Relaxed crystal structures

Ni2Al3Si (I4/mmm), relaxed in r2SCAN:
{"group": "I4/mmm", "cell": {"a": 3.967, "c": 22.856}, "sites": [["Si", "4e", 0, 0, 0.0511], ["Al", "8g", 0, 0.5, 0.1188], ["Ni", "4e", 0, 0, 0.1897], ["Ni", "4e", 0, 0, 0.3156], ["Al", "4d", 0, 0.5, 0.25]]}

Ni2Al3Si (P-3m1), relaxed in r2SCAN:
{"group": "P-3m1", "cell": {"a": 3.953, "c": 14.046}, "sites": [["Al", "2d", "1/3", "2/3", 0.0515], ["Ni", "2d", "2/3", "1/3", 0.1228], ["Al", "2c", 0, 0, 0.1788], ["Ni", "2d", "1/3", "2/3", 0.2197], ["Al", "2d", "2/3", "1/3", 0.2984], ["Si", "2d", "2/3", "1/3", 0.4744]]}

Ni3Si8 (P-3m1), relaxed in r2SCAN:
{"group": "P-3m1", "cell": {"a": 3.794, "c": 13.206}, "sites": [["Ni", "1a", 0, 0, 0], ["Si", "2d", "1/3", "2/3", 0.0552], ["Si", "2c", 0, 0, 0.1838], ["Ni", "2d", "1/3", "2/3", 0.2254], ["Si", "2d", "2/3", "1/3", 0.291], ["Si", "2d", "2/3", "1/3", 0.4697]]}

Ni2AlSi3 (P-3m1), relaxed in r2SCAN:
{"group": "P-3m1", "cell": {"a": 3.903, "c": 13.33}, "sites": [["Si", "2d", "1/3", "2/3", 0.0528], ["Ni", "2d", "2/3", "1/3", 0.115], ["Al", "2c", 0, 0, 0.1913], ["Ni", "2d", "1/3", "2/3", 0.2239], ["Si", "2d", "2/3", "1/3", 0.2954], ["Si", "2d", "2/3", "1/3", 0.4718]]}

ScNi2Si3 (I4/mmm), relaxed in r2SCAN:
{"group": "I4/mmm", "cell": {"a": 3.6, "c": 28.756}, "sites": [["Si", "4e", 0, 0, 0.0407], ["Ni", "8g", 0, 0.5, 0.0885], ["Si", "4e", 0, 0, 0.363], ["Sc", "4e", 0, 0, 0.1741], ["Si", "4d", 0, 0.5, 0.25]]}

Ni2PtGa3 (Cmmm), relaxed in PBEsol:
{"group": "Cmmm", "cell": {"a": 5.032, "b": 8.864, "c": 4.035}, "sites": [["Ga", "2a", 0, 0, 0], ["Pt", "2b", 0.5, 0, 0], ["Ni", "4e", 0.25, 0.25, 0], ["Ga", "4j", 0, 0.3179, 0.5]]}

Ni2RhGe3 (Cmmm), relaxed in r2SCAN:
{"group": "Cmmm", "cell": {"a": 5.035, "b": 9.091, "c": 7.714}, "sites": [["Ge", "4k", 0, 0, 0.33], ["Rh", "4l", 0, 0.5, 0.253], ["Ni", "8m", 0.25, 0.25, 0.2499], ["Ge", "4i", 0, 0.3266, 0], ["Ge", "4j", 0, 0.3214, 0.5]]}

CoNi2Si3 (Cmmm), relaxed in r2SCAN:
{"group": "Cmmm", "cell": {"a": 4.762, "b": 8.399, "c": 7.434}, "sites": [["Si", "4k", 0, 0, 0.3326], ["Co", "4l", 0, 0.5, 0.2522], ["Ni", "8m", 0.25, 0.25, 0.2506], ["Si", "4i", 0, 0.3406, 0], ["Si", "4j", 0, 0.3389, 0.5]]}

Ni2RhGe3 (Cmmm), relaxed in r2SCAN:
{"group": "Cmmm", "cell": {"a": 4.984, "b": 9.035, "c": 3.949}, "sites": [["Ge", "2a", 0, 0, 0], ["Rh", "2b", 0.5, 0, 0], ["Ni", "4e", 0.25, 0.25, 0], ["Ge", "4j", 0, 0.3224, 0.5]]}

Ni2PdGe3 (Cmmm), relaxed in r2SCAN:
{"group": "Cmmm", "cell": {"a": 5.083, "b": 9.175, "c": 7.726}, "sites": [["Ge", "4k", 0, 0, 0.3315], ["Pd", "4l", 0, 0.5, 0.248], ["Ni", "8m", 0.25, 0.25, 0.2524], ["Ge", "4i", 0, 0.3148, 0], ["Ge", "4j", 0, 0.3172, 0.5]]}

Ni2PdGa3 (Cmmm), relaxed in r2SCAN:
{"group": "Cmmm", "cell": {"a": 5.057, "b": 8.859, "c": 4.027}, "sites": [["Ga", "2a", 0, 0, 0], ["Pd", "2b", 0.5, 0, 0], ["Ni", "4e", 0.25, 0.25, 0], ["Ga", "4j", 0, 0.3132, 0.5]]}

Ni2IrGa3 (Cmmm), relaxed in r2SCAN:
{"group": "Cmmm", "cell": {"a": 4.953, "b": 9.101, "c": 3.995}, "sites": [["Ga", "2a", 0, 0, 0], ["Ir", "2b", 0.5, 0, 0], ["Ni", "4e", 0.25, 0.25, 0], ["Ga", "4j", 0, 0.3315, 0.5]]}

Ni2IrGe3 (Cmmm), relaxed in r2SCAN:
{"group": "Cmmm", "cell": {"a": 5.028, "b": 9.1, "c": 7.769}, "sites": [["Ge", "4k", 0, 0, 0.3314], ["Ir", "4l", 0, 0.5, 0.255], ["Ni", "8m", 0.25, 0.25, 0.2485], ["Ge", "4i", 0, 0.3288, 0], ["Ge", "4j", 0, 0.3183, 0.5]]}

Ni2PtAl3 (Cmmm), relaxed in r2SCAN:
{"group": "Cmmm", "cell": {"a": 5.004, "b": 8.867, "c": 4.038}, "sites": [["Al", "2a", 0, 0, 0], ["Pt", "2b", 0.5, 0, 0], ["Ni", "4e", 0.25, 0.25, 0], ["Al", "4j", 0, 0.3235, 0.5]]}

Ni2PtGa3 (P212121), relaxed in r2SCAN:
{"group": "P2_12_12_1", "cell": {"a": 4.746, "b": 4.725, "c": 14.185}, "sites": [["Ni", "4a", 0.1406, 0.1419, 0.0472], ["Pt", "4a", 0.1406, 0.1331, 0.3799], ["Ni", "4a", 0.1427, 0.1492, 0.7135], ["Ga", "4a", 0.8223, 0.8315, 0.2833], ["Ga", "4a", 0.8561, 0.8534, 0.6121], ["Ga", "4a", 0.8461, 0.8449, 0.9486]]}

Ni2PtGa3 (P6/mmm), relaxed in r2SCAN:
{"group": "P6/mmm", "cell": {"a": 8.802, "c": 4.046}, "sites": [["Ga", "1a", 0, 0, 0], ["Ga", "2c", "1/3", "2/3", 0], ["Pt", "3f", 0.5, 0, 0], ["Ni", "6l", 0.1607, 0.3214, 0], ["Ga", "6k", 0.3172, 0, 0.5]]}
